Relaxed surfaces of Bi2Ti2O7 (Ima2)

Miller indices refer to the conventional cell with roughly a = 7.4 Å, b = 10.2 Å, c = 7.6 Å. A slab's termination, or an adsorbate's site, needn't be the most stable one. Unless it was free, the lattice is the bulk crystal's, which may come from another functional.

A (121) slab (12 Bi, 42 O and 12 Ti atoms), relaxed in r2SCAN with the first 22 atoms held:
66
Lattice="7.3614 0 0 0.2062 10.5796 0 0 0 24.7559" pbc="T T F"
Bi 5.068 6.619 11.028
O 6.542 0.719 11.316
O 2.864 2.078 11.265
Ti 1.036 1.421 11.409
O 6.477 4.726 11.388
O 2.925 8.656 11.411
Ti 4.701 1.515 11.557
O 3.246 5.719 11.583
Bi 1.401 7.071 11.656
O 6.876 8.366 11.689
O 4.332 0.006 12.725
O 0.584 2.653 12.848
O 1.529 0.195 12.873
O 5.08 2.705 12.865
Ti 6.819 4.191 13.225
Ti 3.092 9.391 13.248
Bi 3.251 4.461 13.495
O 0.799 5.362 13.538
Bi 6.399 9.31 13.51
O 1.718 8.011 13.633
O 5.255 5.368 13.728
O 4.549 8.145 13.717
Bi 1.458 0.994 7.046
O 2.911 6.496 7.365
O 6.591 6.992 7.373
O 6.371 3.415 7.78
O 2.752 9.989 7.761
Ti 4.725 6.744 7.899
O 7.001 0.586 8.026
Bi 5.094 1.719 7.967
O 2.687 2.415 8.009
Ti 1.048 6.718 7.992
O 0.746 5.261 9.021
O 5.072 5.442 9.132
O 4.431 8.037 9.101
O 1.314 7.974 9.213
Ti 6.638 4.01 9.502
Ti 3.12 9.551 9.566
Bi 2.643 3.678 9.723
O 4.305 0.1 9.791
Bi 6.936 9.712 9.797
O 5.102 2.688 9.889
O 0.649 2.837 10.061
O 1.595 10.577 10.114
Bi 1.223 1.502 14.773
O 6.738 7.49 14.94
O 6.832 3.282 15.042
O 3.016 10.233 15.048
O 3.064 5.979 15.064
Ti 1.148 6.859 15.16
Ti 4.93 6.726 15.354
O 2.969 3.049 15.51
O 6.989 0.237 15.743
Bi 4.931 1.571 15.766
O 0.851 5.479 16.377
O 1.551 8.179 16.367
O 5.554 5.522 16.532
O 4.301 7.962 16.555
Ti 6.721 4.019 16.724
Ti 3.321 9.526 16.739
Bi 2.546 4.382 17.124
O 4.469 0.058 17.181
O 5.388 2.887 17.303
Bi 7.513 9.456 17.35
O 0.831 3.252 17.574
O 1.984 10.247 17.839

A (100) slab (12 Bi, 42 O and 12 Ti atoms), relaxed in r2SCAN:
66
Lattice="7.5831 0 0 0 10.2365 0 0 0 26.7291" pbc="T T F"
O 2.012 0.795 6.897
Bi 5.922 9.671 7.901
Ti 1.989 9.952 8.133
O 0.371 8.956 8.2
O 3.633 8.965 8.284
O 7.349 6.135 8.485
O 6.168 0.986 9.305
Ti 0.102 7.382 9.494
O 5.785 8.405 9.621
O 2.082 0.792 9.711
O 2.139 3.773 9.839
O 2.066 7.151 9.764
Bi 0.017 2.918 9.862
O 5.728 4.068 9.885
Ti 3.739 7.894 9.857
Bi 3.808 2.507 10.013
O 4.304 6.375 10.9
O 0.532 9.133 11.137
O 7.075 6.512 11.173
O 3.442 9.077 11.197
Ti 5.771 5.166 11.404
Bi 2.36 5.308 11.427
Bi 6.27 10.155 11.38
Ti 1.876 0.172 11.515
O 0.412 1.417 11.845
O 7.321 3.919 11.844
O 3.339 1.493 11.906
O 4.134 3.974 11.902
O 5.704 2.086 13.365
Ti 4.008 2.611 13.365
Ti 0.212 2.871 13.365
O 1.893 3.453 13.365
O 5.818 5.694 13.365
O 2.369 6.637 13.365
Bi 7.436 7.223 13.365
Bi 3.693 8.274 13.365
O 6.144 8.936 13.365
O 2.086 9.766 13.365
O 3.339 1.493 14.824
O 4.134 3.974 14.827
O 0.412 1.417 14.884
O 7.321 3.919 14.885
Ti 1.876 0.172 15.214
Ti 5.771 5.166 15.325
Bi 2.36 5.308 15.302
Bi 6.27 10.155 15.349
O 3.442 9.077 15.532
O 7.075 6.512 15.556
O 0.532 9.133 15.592
O 4.304 6.375 15.83
Bi 3.808 2.507 16.717
O 5.728 4.068 16.844
Bi 0.017 2.918 16.867
O 2.139 3.773 16.89
Ti 3.739 7.894 16.872
O 2.082 0.792 17.018
O 2.066 7.151 16.965
O 5.785 8.405 17.108
Ti 0.102 7.382 17.235
O 6.168 0.986 17.424
O 7.349 6.135 18.244
O 3.633 8.965 18.445
O 0.371 8.956 18.529
Ti 1.989 9.952 18.596
Bi 5.922 9.671 18.828
O 2.012 0.795 19.832

A (011) slab (8 Bi, 28 O and 8 Ti atoms), relaxed in r2SCAN with the first 20 atoms held:
44
Lattice="7.3802 0 0 -3.6901 6.3697 0 0 0 26.9297" pbc="T T F"
O 1.845 3.668 11.223
Ti 0 3.053 11.557
Ti 3.69 3.053 11.557
Bi 1.845 5.806 11.725
Ti -1.845 6.22 11.732
O -0.38 4.945 11.818
O 4.07 4.945 11.818
O 5.535 2.554 12.048
O 0.38 2.751 13.443
O 3.31 2.751 13.443
O 1.845 0.288 13.486
O 5.535 0.306 14.175
Bi 5.535 2.412 14.239
Ti 1.845 2.297 14.637
Bi 0 5.613 15.013
Bi 3.69 5.613 15.013
O 1.845 3.848 15.567
O 0.479 1.282 15.726
O 3.211 1.282 15.726
O -1.845 4.502 15.786
O -0.422 4.588 7.585
O 4.112 4.588 7.585
Bi 1.845 4.46 7.845
O 1.845 2.374 8.376
Ti -1.845 4.372 8.652
Bi 0.101 1.162 8.962
Bi 3.589 1.162 8.962
O 1.845 5.946 9.519
O -1.845 6.056 9.496
O -0.569 3.094 9.727
O 4.26 3.094 9.727
O 0.43 1.157 11.087
O 3.26 1.157 11.087
O 0.436 5.757 17.142
O 3.254 5.757 17.142
Ti 0.145 1.246 17.557
Ti 3.545 1.246 17.557
O 5.535 1.736 17.714
O 0.315 3.082 17.859
O 3.375 3.082 17.859
Bi -1.845 3.917 17.919
Ti 1.845 4.473 17.889
O 1.845 0.791 18.176
O 1.845 4.989 19.436

A (001) slab (12 Bi, 42 O and 12 Ti atoms), relaxed in r2SCAN with the first 22 atoms held:
66
Lattice="7.3802 0 0 0 10.2365 0 0 0 24.6739" pbc="T T F"
O 1.845 3.37 11.142
O 5.535 6.866 11.142
Ti 0 0 11.237
Ti 3.69 0 11.237
O 5.535 0.693 11.335
O 1.845 9.544 11.335
O 5.535 3.765 11.706
Bi 0 5.118 11.746
Bi 3.69 5.118 11.746
O 1.845 6.471 11.706
O 0.38 1.365 12.573
O 3.31 1.365 12.573
O 4.07 8.871 12.573
O 7 8.871 12.573
Bi 5.535 2.112 13.011
Bi 1.845 8.125 13.011
Ti 1.845 2.441 13.263
Ti 5.535 7.796 13.263
O 0.479 3.905 13.532
O 3.211 3.905 13.532
O 4.169 6.332 13.532
O 6.901 6.332 13.532
O 5.555 4.833 7.27
O 1.865 5.404 7.27
Bi 3.294 0.448 7.582
O 1.888 1.968 7.603
O 5.579 8.268 7.603
Bi 6.985 9.789 7.582
O 5.537 1.176 7.838
Ti 3.696 5.057 7.793
Ti 0.006 5.18 7.793
O 1.847 9.061 7.838
O 0.263 3.751 8.879
O 3.954 6.485 8.879
O 3.462 3.765 8.956
O 7.152 6.472 8.956
Bi 5.835 2.511 9.414
Bi 2.145 7.726 9.414
Ti 1.85 2.562 9.452
Ti 5.54 7.675 9.452
O 3.205 1.143 9.714
O 6.895 9.093 9.714
O 0.342 1.345 9.852
O 4.032 8.891 9.852
O 1.846 1.743 14.971
O 5.536 8.494 14.971
Ti 7.26 4.989 15.081
Ti 3.57 5.248 15.081
O 5.509 4.301 15.152
O 1.819 5.936 15.152
O 5.59 1.433 15.71
O 1.9 8.803 15.71
Bi 3.766 0.033 15.893
Bi 0.076 10.204 15.893
O 0.498 3.812 16.388
O 3.233 3.909 16.408
O 6.923 6.328 16.408
O 4.188 6.424 16.388
Ti 1.807 2.526 16.661
Ti 5.497 7.71 16.661
Bi 5.171 3.06 16.982
Bi 1.481 7.176 16.982
O 3.42 1.602 17.33
O 7.11 8.635 17.33
O 0.738 1.261 17.406
O 4.428 8.975 17.406
